Relaxed crystal structures

BaCu (P63/mmc), relaxed in rev-vdW-DF2:
{"group": "P6_3/mmc", "cell": {"a": 4.444, "c": 16.139}, "sites": [["Ba", "4f", "1/3", "2/3", 0.6227], ["Cu", "2b", 0, 0, 0.25], ["Cu", "2c", "1/3", "2/3", 0.25]]}

BaCuGa (P213), relaxed in rev-vdW-DF2:
{"group": "P2_13", "cell": {"a": 6.748}, "sites": [["Ba", "4a", 0.1062, 0.1062, 0.1062], ["Cu", "4a", 0.8381, 0.8381, 0.8381], ["Ga", "4a", 0.4074, 0.4074, 0.4074]]}

BaCuGa (P63/mmc), relaxed in rev-vdW-DF2:
{"group": "P6_3/mmc", "cell": {"a": 4.335, "c": 9.72}, "sites": [["Ba", "2a", 0, 0, 0], ["Cu", "2c", "1/3", "2/3", 0.25], ["Ga", "2d", "1/3", "2/3", 0.75]]}

Ba3Cu3Si2 (R-3m), relaxed in rev-vdW-DF2:
{"group": "R-3m", "cell": {"a": 5.77, "c": 20.249}, "sites": [["Ba", "3a", 0, 0, 0], ["Ba", "6c", 0, 0, 0.4139], ["Cu", "9d", 0.5, 0, 0.5], ["Si", "6c", 0, 0, 0.2506]]}

Ba2CuZn (P63/mmc), relaxed in rev-vdW-DF2:
{"group": "P6_3/mmc", "cell": {"a": 4.524, "c": 16.295}, "sites": [["Ba", "4f", "1/3", "2/3", 0.6212], ["Cu", "2b", 0, 0, 0.25], ["Zn", "2c", "1/3", "2/3", 0.25]]}

BaCuSi (P213), relaxed in rev-vdW-DF2:
{"group": "P2_13", "cell": {"a": 6.601}, "sites": [["Ba", "4a", 0.1242, 0.1242, 0.1242], ["Cu", "4a", 0.4006, 0.4006, 0.4006], ["Si", "4a", 0.8391, 0.8391, 0.8391]]}

BaCuSi (P63/mmc), relaxed in rev-vdW-DF2:
{"group": "P6_3/mmc", "cell": {"a": 4.179, "c": 9.877}, "sites": [["Ba", "2a", 0, 0, 0], ["Cu", "2c", "1/3", "2/3", 0.25], ["Si", "2d", "1/3", "2/3", 0.75]]}

Na3Ba2Cu2 (Cmmm), relaxed in rev-vdW-DF2:
{"group": "Cmmm", "cell": {"a": 4.435, "b": 24.98, "c": 4.352}, "sites": [["Na", "2a", 0, 0, 0], ["Na", "4j", 0, 0.4247, 0.5], ["Ba", "4i", 0, 0.1768, 0], ["Cu", "4j", 0, 0.2746, 0.5]]}

Na3Ba2Cu2 (R-3m), relaxed in rev-vdW-DF2:
{"group": "R-3m", "cell": {"a": 4.328, "c": 49.299}, "sites": [["Ba", "6c", 0, 0, 0.0429], ["Cu", "6c", 0, 0, 0.3333], ["Na", "3b", 0, 0, 0.5], ["Na", "6c", 0, 0, 0.2215]]}

Ba3Cu3Si2 (Cmcm), relaxed in rev-vdW-DF2:
{"group": "Cmcm", "cell": {"a": 4.842, "b": 40.935, "c": 4.257}, "sites": [["Ba", "4c", 0, 0.0443, 0.25], ["Ba", "4c", 0, 0.8662, 0.25], ["Ba", "4c", 0, 0.2206, 0.25], ["Cu", "4c", 0, 0.4819, 0.25], ["Si", "4c", 0, 0.4237, 0.25], ["Cu", "4c", 0, 0.6024, 0.25], ["Cu", "4c", 0, 0.6666, 0.25], ["Si", "4c", 0, 0.3072, 0.25]]}
